Relaxed surfaces of Nd2O3 (Ia-3)

Miller indices refer to the conventional cell with roughly a = 11.2 Å. A slab's termination, or an adsorbate's site, needn't be the most stable one. Unless it was free, the lattice is the bulk crystal's, which may come from another functional.

A (111) slab (64 Nd and 96 O atoms), relaxed in r2SCAN:
160
Lattice="15.7545 0 0 7.8772 13.6438 0 0 0 27.3392" pbc="T T F"
O 15.755 2.207 7.85
O 9.788 12.54 7.85
O 21.72 12.541 7.85
O 4.021 2.069 8.175
O 11.952 2.448 8.175
O 7.658 9.127 8.175
O 7.695 2.336 8.346
O 9.884 5.497 8.346
O 6.052 5.812 8.346
O 13.629 5.475 8.353
O 19.953 9.066 8.353
O 13.681 12.747 8.353
Nd 0 0 8.584
Nd 12.163 0.186 8.747
Nd 1.956 3.017 8.747
Nd 9.856 3.17 8.696
Nd 5.694 3.523 8.696
Nd 8.081 6.951 8.696
Nd 9.512 10.441 8.747
Nd 7.779 0.077 8.946
Nd 14.02 3.27 8.924
Nd 11.798 6.698 8.946
Nd 4.055 6.868 8.946
Nd 21.667 10.506 8.924
Nd 11.577 13.511 8.924
Nd 15.44 6.638 9.187
Nd 18.04 10.053 9.187
Nd 13.783 10.597 9.187
O 17.528 7.729 9.359
O 13.684 8.243 9.359
O 16.051 11.316 9.359
O 9.968 0.813 9.602
O 3.598 4.605 9.602
O 10.066 8.226 9.602
O 16.117 4.491 9.755
O 11.586 11.084 9.755
O 19.561 11.712 9.755
O 13.882 0.975 9.954
O 1.781 1.134 9.954
O 7.969 11.535 9.954
O 6.058 3.402 10.971
O 9.779 3.545 10.971
O 7.794 6.696 10.971
O 7.544 0.062 11.216
O 11.929 6.503 11.216
O 4.159 7.079 11.216
O 13.639 3.686 11.341
O 21.497 9.969 11.341
O 12.127 13.633 11.341
O 15.479 6.869 11.477
O 17.821 9.971 11.477
O 13.964 10.448 11.477
Nd 9.62 1.269 11.859
Nd 4.166 4.678 11.859
Nd 17.705 7.628 11.882
Nd 9.846 7.697 11.859
Nd 13.508 8.14 11.882
Nd 16.05 11.519 11.882
Nd 7.877 4.548 12.056
Nd 15.733 4.489 12.068
Nd 11.776 11.418 12.068
Nd 19.755 11.38 12.068
Nd 2.198 0.972 12.231
Nd 5.862 1.414 12.249
Nd 13.814 1.417 12.231
Nd 11.599 4.37 12.249
Nd 6.171 7.86 12.249
Nd 7.62 11.255 12.231
O 15.985 2.228 12.643
O 9.691 12.33 12.643
O 21.587 12.73 12.643
O 17.867 5.415 12.797
O 11.511 9.107 12.797
O 17.886 12.766 12.797
O 11.6 2.028 12.875
O 3.834 2.584 12.875
O 8.198 9.032 12.875
O 7.96 2.418 13.154
O 5.991 5.541 13.154
O 9.68 5.685 13.154
O 13.951 7.959 14.185
O 17.64 8.103 14.185
O 15.672 11.226 14.185
O 5.746 0.878 14.542
O 12.121 4.537 14.542
O 15.433 4.612 14.464
O 5.765 8.229 14.542
O 19.798 11.06 14.464
O 12.032 11.616 14.464
O 2.044 0.914 14.696
O 13.941 1.314 14.696
O 7.647 11.416 14.696
Nd 16.011 2.389 15.108
Nd 17.461 5.784 15.09
Nd 12.033 9.274 15.09
Nd 9.818 12.227 15.108
Nd 17.77 12.23 15.09
Nd 21.434 12.672 15.108
Nd 11.856 2.226 15.271
Nd 3.877 2.263 15.271
Nd 15.754 9.096 15.283
Nd 7.899 9.154 15.271
Nd 7.581 2.124 15.457
Nd 10.124 5.503 15.457
Nd 13.786 5.947 15.48
Nd 5.926 6.016 15.457
Nd 19.466 8.965 15.48
Nd 14.012 12.375 15.48
O 9.668 3.195 15.862
O 5.81 3.673 15.862
O 8.153 6.775 15.862
O 11.505 0.011 15.999
O 2.134 3.675 15.999
O 9.992 9.958 15.999
O 19.473 6.565 16.123
O 11.703 7.141 16.123
O 16.087 13.582 16.123
O 15.837 6.947 16.368
O 13.853 10.098 16.368
O 17.574 10.242 16.368
O 15.663 2.109 17.386
O 21.851 12.51 17.386
O 9.75 12.668 17.386
O 4.071 1.932 17.584
O 12.046 2.56 17.584
O 7.515 9.152 17.584
O 13.565 5.418 17.738
O 20.034 9.039 17.738
O 13.664 12.831 17.738
O 7.58 2.328 17.98
O 9.948 5.401 17.98
O 6.103 5.915 17.98
Nd 9.849 3.047 18.152
Nd 5.592 3.591 18.152
Nd 8.191 7.006 18.152
Nd 12.055 0.133 18.415
Nd 1.965 3.138 18.415
Nd 19.577 6.775 18.394
Nd 11.834 6.946 18.394
Nd 9.612 10.373 18.415
Nd 15.853 13.566 18.394
Nd 14.12 3.203 18.592
Nd 15.55 6.693 18.643
Nd 17.937 10.12 18.643
Nd 13.776 10.474 18.643
Nd 21.675 10.626 18.592
Nd 11.469 13.458 18.592
Nd 0 0 18.755
O 9.95 0.897 18.986
O 3.679 4.578 18.986
O 17.579 7.832 18.994
O 13.748 8.147 18.994
O 10.003 8.169 18.986
O 15.936 11.308 18.994
O 15.974 4.517 19.164
O 11.679 11.196 19.164
O 19.611 11.575 19.164
O 1.912 1.103 19.489
O 13.843 1.104 19.489
O 7.877 11.437 19.489

A (110) slab (32 Nd and 48 O atoms), relaxed in r2SCAN with the first 33 atoms held:
80
Lattice="9.6476 0 0 -3.2159 9.0959 0 0 0 29.8642" pbc="T T F"
O -0.522 2.41 11.921
Nd 4.824 0 12.016
Nd -1.608 4.548 12.016
O 6.954 6.685 12.111
O 4.256 2.321 12.238
O 7.201 0.073 12.333
Nd 1.806 2.134 12.258
Nd -1.41 7.819 13.743
O 6.954 3.397 13.819
O 4.256 5.854 13.834
O -0.522 5.534 13.914
Nd 8.237 1.416 13.985
Nd 1.806 5.964 13.985
O 2.176 3.626 14.056
O 0.885 8.238 14.136
O 0.885 0.867 14.151
Nd 4.626 3.551 14.227
O 4.1 9.088 15.637
Nd 7.842 4.688 15.712
O -2.447 7.06 15.732
O 3.985 1.963 15.859
Nd 1.608 2.274 15.954
O -0.769 2.585 16.049
Nd 4.824 6.822 15.954
O 2.447 6.584 16.176
Nd 1.806 8.956 16.196
O 5.547 4.556 16.271
Nd 8.237 0.997 17.682
O 2.331 3.681 17.758
O -0.885 5.406 17.772
O 1.04 0.921 17.853
Nd 4.626 3.132 17.924
Nd -1.806 7.679 17.924
O 4.024 2.479 7.919
O 0.893 4.486 7.855
Nd 4.57 0.243 7.997
O 7.015 6.269 8.094
Nd 1.63 2.36 8.212
Nd 4.852 6.872 8.247
O 2.559 7.345 8.196
O -0.673 2.076 8.428
Nd -1.316 4.404 8.382
O 2.465 0.044 8.533
Nd 1.807 5.641 9.647
O 5.521 0.891 9.908
O 4.256 5.531 9.922
O 5.536 8.217 9.867
Nd 4.648 3.169 10.033
Nd -1.797 7.657 9.961
O 2.201 3.286 10.203
O 6.97 3.553 10.154
O -0.516 5.675 10.166
Nd 7.866 1.32 10.269
O -0.78 9.01 11.698
O 2.179 6.776 11.781
Nd 4.614 6.978 11.814
O 0.515 8.093 17.975
O 5.897 1.151 18.081
Nd 1.396 5.843 18.124
O 5.369 7.768 18.104
O 8.639 2.259 19.633
Nd 1.453 2.415 19.644
O 5.713 4.449 19.617
O 2.648 6.949 19.841
Nd -1.586 4.567 19.938
Nd 4.774 0.044 19.992
O 3.752 2.176 19.976
O -2.174 6.904 20.132
O 0.797 4.628 20.248
Nd 4.996 6.703 20.245
O 6.05 1.114 21.51
Nd 5.153 3.314 21.539
O 1.072 1.221 21.602
Nd 8.25 1.459 21.732
Nd 1.816 5.979 21.693
O 0.449 7.823 21.683
O 5.505 8.232 21.843
O 3.932 5.255 21.907
O 7.412 3.668 21.968
Nd -1.837 8.193 21.956
